Relaxed structures from a DFT study of these cases:
- solid Ir(C7H9O2)3 (C7H9O2 has SMILES CC(=O)C1=C([O-])CCC1); molecular crystal, 4 formula units per primitive cell, hypothetical packing copied from the Al analogue
- gaseous Ir(C7H9O2)3 (C7H9O2 has SMILES CC(=O)C1=C([O-])CCC1); 4 formula units per primitive cell, hypothetical packing copied from the Al analogue

They can include metastable forms, forms that only their symmetry keeps from distorting, and reference structures, such as a clean host or a free molecule. Many lattices were held, and may come from another functional.

The crystal (Ir(C7H9O2)3), relaxed in rev-vdW-DF2 with the lattice free:
{"group": "P2_1/c", "cell": {"a": 8.208, "b": 15.513, "c": 15.021, "beta": 93.22}, "sites": [["C", "4e", 0.0242, 0.6498, 0.0563], ["C", "4e", 0.0699, 0.6454, 0.8213], ["C", "4e", 0.0926, 0.1634, 0.6607], ["C", "4e", 0.1225, 0.5536, 0.8104], ["C", "4e", 0.1228, 0.6484, 0.1435], ["C", "4e", 0.1326, 0.0962, 0.9181], ["C", "4e", 0.154, 0.2429, 0.6322], ["C", "4e", 0.1655, 0.0007, 0.9222], ["C", "4e", 0.2248, 0.0952, 0.6565], ["C", "4e", 0.2459, 0.5357, 0.4981], ["C", "4e", 0.28, 0.6237, 0.5128], ["C", "4e", 0.292, 0.6352, 0.1436], ["C", "4e", 0.3072, 0.0158, 0.0794], ["C", "4e", 0.3275, 0.2333, 0.6055], ["C", "4e", 0.3614, 0.6375, 0.6045], ["C", "4e", 0.3818, 0.6188, 0.0596], ["C", "4e", 0.3826, 0.149, 0.6514], ["C", "4e", 0.4051, 0.6395, 0.2174], ["C", "4e", 0.4226, 0.1308, 0.3124], ["C", "4e", 0.4242, 0.5472, 0.6303], ["C", "4e", 0.4485, 0.0876, 0.4043], ["H", "4e", 0.0301, 0.587, 0.022], ["H", "4e", 0.0365, 0.1107, 0.8664], ["H", "4e", 0.0488, 0.5201, 0.7573], ["H", "4e", 0.0742, 0.6983, 0.0117], ["H", "4e", 0.0984, 0.1213, 0.983], ["H", "4e", 0.1036, 0.1651, 0.4322], ["H", "4e", 0.1054, 0.5172, 0.8725], ["H", "4e", 0.205, 0.0546, 0.5959], ["H", "4e", 0.2053, 0.0356, 0.1199], ["H", "4e", 0.2292, 0.0506, 0.7137], ["H", "4e", 0.2441, 0.1309, 0.9003], ["H", "4e", 0.252, 0.5515, 0.7961], ["H", "4e", 0.2701, 0.6615, 0.6502], ["H", "4e", 0.3206, 0.5702, 0.0156], ["H", "4e", 0.3254, 0.2277, 0.5318], ["H", "4e", 0.3414, 0.0958, 0.2641], ["H", "4e", 0.3511, 0.102, 0.4495], ["H", "4e", 0.3697, 0.1964, 0.3179], ["H", "4e", 0.3709, 0.0755, 0.0618], ["H", "4e", 0.3899, 0.6782, 0.0192], ["H", "4e", 0.4046, 0.2109, 0.1242], ["H", "4e", 0.4326, 0.5361, 0.7028], ["H", "4e", 0.4327, 0.1639, 0.7194], ["H", "4e", 0.4513, 0.0171, 0.3953], ["H", "4e", 0.4526, 0.038, 0.8934], ["H", "4e", 0.457, 0.6874, 0.6032], ["H", "4e", 0.4795, 0.1161, 0.6169], ["Ir", "4e", 0.1487, 0.6705, 0.3367], ["O", "4e", 0.0397, 0.6612, 0.2132], ["O", "4e", 0.0811, 0.1838, 0.123], ["O", "4e", 0.1178, 0.5416, 0.3506], ["O", "4e", 0.1854, 0.7021, 0.816], ["O", "4e", 0.2493, 0.6891, 0.4616], ["O", "4e", 0.3802, 0.6521, 0.3004]]}

A free molecule (21 C, 27 H, 1 Ir and 6 O atoms), relaxed in rev-vdW-DF2:
55
pbc="F F F"
H -3.615 -2.468 -0.5
H -4.779 -1.18 -0.049
H -4.148 -2.268 1.199
H 3.937 2.033 0.475
H 3.429 3.604 -0.227
H 4.164 2.375 -1.269
H 1.473 -4.073 -2.369
H 3.039 -3.263 -2.197
H 1.765 -2.528 -3.227
H -2.764 3.175 2.057
H -1.712 2.617 3.375
H -1.161 3.669 -2.758
H -1.082 2.318 -3.908
H 0.915 -2.988 3.372
H 2.586 -2.537 2.979
H -4.633 -0.299 2.577
H -4.891 1.075 1.488
H 2.813 3.562 -2.929
H 1.654 4.583 -2.06
H 2.097 -4.919 -0.171
H 3.451 -3.945 0.426
H -4.475 2.263 3.573
H -3.36 0.997 4.135
H 0.598 4.521 -4.254
H 1.196 2.874 -4.555
H 2.704 -4.952 2.514
H 1.014 -4.969 1.963
O -1.663 -1.083 -0.172
O 1.802 0.963 0.108
O 0.804 -1.221 -1.437
O -0.694 1.38 1.266
O -0.689 1.116 -1.581
O 0.602 -1.069 1.567
C -2.728 -0.8 0.504
C 2.137 1.935 -0.677
C 1.423 -2.313 -1.125
C -1.9 1.255 1.693
C 0.048 2.046 -2.073
C 1.22 -2.179 1.378
C -2.867 0.275 1.396
C 1.347 2.455 -1.715
C 1.615 -2.8 0.177
C -3.883 -1.736 0.27
C 3.497 2.518 -0.404
C 1.957 -3.085 -2.302
C -2.465 2.286 2.645
C -0.487 2.907 -3.195
C 1.667 -2.997 2.569
C -4.146 0.592 2.151
C 1.764 3.619 -2.596
C 2.355 -4.086 0.502
C -3.682 1.572 3.252
C 0.78 3.543 -3.784
C 1.945 -4.38 1.962
Ir 0.026 0.015 -0.041

A free molecule (21 C, 27 H, 1 Ir and 6 O atoms), relaxed in rev-vdW-DF2:
55
pbc="F F F"
H -0.057 -2.374 3.713
H -0.606 -3.898 2.941
H -1.802 -2.771 3.602
H 1.864 2.716 -3.695
H 0.095 2.838 -3.434
H 0.77 1.677 -4.624
H 2.465 2.685 3.328
H 2.526 3.802 1.954
H 3.382 2.226 1.859
H -2.335 -3.537 -1.997
H -3.524 -2.218 -1.982
H 2.645 -2.824 -2.715
H 3.758 -2.358 -1.412
H -3.278 2.426 2.15
H -2.652 3.719 1.107
H -3.173 -3.834 1.882
H -2.09 -4.721 0.796
H 3.359 0.822 -4.133
H 2.367 -0.535 -4.694
H 0.361 3.849 3.704
H -0.028 4.762 2.236
H -4.075 -4.585 -0.609
H -4.525 -3.012 0.087
H 4.392 -1.728 -4.057
H 4.727 -0.571 -2.749
H -2.215 4.734 3.306
H -1.903 3.139 4.026
O -0.09 -1.105 1.657
O 0.144 1.274 -1.592
O 1.499 1.047 0.91
O -1.335 -1.028 -1.085
O 1.478 -1.254 -0.639
O -1.502 1.161 0.638
C -0.89 -2.116 1.759
C 0.992 1.105 -2.554
C 1.257 2.082 1.646
C -1.913 -2.036 -0.537
C 2.09 -1.005 -1.741
C -1.248 2.143 1.427
C -1.765 -2.568 0.758
C 1.925 0.061 -2.646
C -0.015 2.606 1.926
C -0.831 -2.829 3.083
C 0.921 2.147 -3.639
C 2.483 2.735 2.227
C -2.902 -2.854 -1.336
C 3.15 -1.963 -2.239
C -2.38 3.018 1.918
C -2.667 -3.781 0.905
C 2.886 -0.118 -3.808
C -0.256 3.831 2.791
C -3.675 -3.624 -0.255
C 3.926 -1.124 -3.266
C -1.763 3.75 3.119
Ir 0.031 0.015 -0.018
